Relaxed surfaces of AlInSb2 (I-42d)

Miller indices refer to the conventional cell with roughly a = 6.4 Å, c = 12.7 Å. A slab's termination, or an adsorbate's site, needn't be the most stable one. Unless it was free, the lattice is the bulk crystal's, which may come from another functional.

A (110) slab (6 Al, 6 In and 12 Sb atoms), relaxed in r2SCAN:
24
Lattice="7.7812 0 0 -2.5797 7.3411 0 0 0 25.7758" pbc="T T F"
Sb -1.398 6.375 6.892
Sb 3.867 2.911 7.084
In 3.579 0.194 7.796
Al 6.203 3.915 7.837
Al 2.715 3.598 9.407
In -2.475 7.255 9.384
Sb 0.16 2.756 9.451
Sb 2.663 6.269 9.675
Sb 3.911 2.619 11.623
In -1.214 3.608 11.808
Sb -1.152 6.448 11.79
Al 1.401 7.282 11.825
In 2.676 3.608 13.968
Sb 2.738 6.448 13.986
Al -2.49 7.282 13.951
Sb 0.02 2.619 14.153
Sb -1.228 6.269 16.101
Sb 4.05 2.756 16.325
Al -1.175 3.598 16.369
In 1.416 7.255 16.392
Al 2.312 3.915 17.939
In 7.47 0.194 17.979
Sb -0.023 2.911 18.692
Sb 2.492 6.375 18.884

A (102) slab (10 Al, 10 In and 20 Sb atoms), relaxed in r2SCAN:
40
Lattice="6.3619 0 0 0 17.976 0 0 0 23.5172" pbc="T T F"
Sb 1.536 4.657 6.906
Sb 1.372 0.002 7.013
Sb 1.64 9.001 7
Sb 1.464 13.336 7.115
In 2.816 2.3 7.749
Al 2.822 6.785 7.808
In 2.826 15.698 7.801
Al 2.829 11.197 7.863
Al 0.172 0 9.413
In 0.186 4.512 9.426
In 0.168 8.99 9.45
Al 0.151 13.47 9.446
Sb 4.91 11.319 9.466
Sb 5.063 15.727 9.496
Sb 4.946 2.165 9.581
Sb 4.795 6.746 9.558
Sb 1.691 0.107 11.647
Al 3.325 2.249 11.72
In 3.289 15.733 11.722
Sb 1.842 4.489 11.759
Al 3.325 6.73 11.797
In 3.289 11.222 11.795
Sb 1.545 13.477 11.759
Sb 1.691 8.872 11.87
Sb 4.946 6.814 13.937
Sb 4.795 2.233 13.96
Sb 5.063 11.228 14.021
In 0.186 4.467 14.091
Al 0.172 8.979 14.104
Al 0.151 13.485 14.072
Sb 4.91 15.636 14.051
In 0.168 17.965 14.068
Al 2.822 2.194 15.71
In 2.826 11.257 15.717
Al 2.829 15.758 15.654
In 2.816 6.679 15.768
Sb 1.464 13.619 16.402
Sb 1.372 8.977 16.505
Sb 1.64 17.954 16.517
Sb 1.536 4.322 16.612

A (101) slab (12 Al, 12 In and 24 Sb atoms), relaxed in r2SCAN:
48
Lattice="6.3619 0 0 0 14.2026 0 0 0 31.4039" pbc="T T F"
Sb 2.234 11.421 7.461
In 5.036 2.013 8.431
Sb 1.549 6.338 8.377
In 2.902 8.852 8.493
Sb 4.421 13.11 8.563
Al 0.174 11.51 9.302
Al 2.92 4.384 9.608
Sb 1.614 2.035 9.798
Sb 5.203 9.259 10.041
Al 0.187 7.015 10.607
Al 3.162 14.155 10.729
Sb 4.896 4.984 11.28
Sb 1.565 12.173 11.478
In 0.121 2.763 12.124
In 3.298 9.986 12.108
Sb 4.677 0.696 12.84
Sb 1.573 7.795 12.785
In 3.281 5.666 13.529
In 0.003 12.789 13.708
Sb 1.672 3.484 14.385
Sb 4.801 10.562 14.44
Al 0.079 8.502 14.919
Al 3.255 1.418 14.992
Sb 5.005 6.354 15.648
Sb 1.824 13.49 15.755
Al 0.074 4.224 16.412
Al 3.26 11.342 16.485
Sb 4.852 2.158 17.019
Sb 1.62 9.282 16.964
In 3.184 7.055 17.696
In 0.1 14.178 17.875
Sb 1.496 4.946 18.564
Sb 4.754 12.049 18.619
In 3.302 2.879 19.28
In 0.117 9.859 19.296
Sb 4.746 7.672 19.926
Sb 1.715 0.658 20.124
Al 6.343 5.69 20.675
Al 3.368 12.829 20.797
Sb 2.022 10.586 21.363
Sb 4.795 3.607 21.605
Al 6.101 1.258 21.796
Al 3.355 8.335 22.102
Sb 1.24 6.735 22.841
In 6.083 10.993 22.911
In 1.855 3.629 22.973
Sb 4.73 13.507 23.027
Sb 5.415 8.424 23.943

A (116) slab (12 Al, 12 In and 24 Sb atoms), relaxed in r2SCAN with the first 16 atoms held:
48
Lattice="8.9971 0 0 0 14.9145 0 0 0 24.4341" pbc="T T F"
In 0 2.703 11
Al 4.499 2.703 11
In 2.249 10.16 11
Al 6.748 10.16 11
Sb 0.095 5.499 11.438
Sb 2.155 12.957 11.438
Sb 4.404 5.328 11.519
Sb 6.843 12.785 11.519
Al 2.249 6.089 12.915
In 6.748 6.089 12.915
Al 0 13.547 12.915
In 4.499 13.547 12.915
Sb 8.902 1.257 13.434
Sb 4.593 1.429 13.353
Sb 2.344 8.715 13.434
Sb 6.653 8.886 13.353
Sb 2.151 6.446 7.346
Sb 0.098 13.903 7.346
Sb 6.815 6.285 7.448
Sb 4.431 13.742 7.448
In 1.277 3.862 7.836
In 0.972 11.319 7.836
Al 7.569 3.886 8.006
Al 3.678 11.344 8.006
In 4.448 6.616 8.951
Al 0.013 6.773 8.969
In 6.799 14.074 8.951
Al 2.236 14.23 8.969
Sb 2.361 1.93 9.62
Sb 6.633 2 9.58
Sb 8.885 9.387 9.62
Sb 4.613 9.458 9.58
Al 6.684 1.797 14.901
In 2.281 1.906 14.912
Al 4.562 9.254 14.901
In 8.965 9.363 14.912
Sb 6.769 4.457 15.315
Sb 2.079 4.827 15.334
Sb 4.478 11.914 15.315
Sb 0.171 12.285 15.334
Al 8.765 5.883 16.201
Al 2.481 13.341 16.201
In 4.539 5.857 16.272
In 6.707 13.315 16.272
Sb 3.059 0.685 17.407
Sb 5.968 0.836 17.362
Sb 8.188 8.142 17.407
Sb 5.279 8.293 17.362
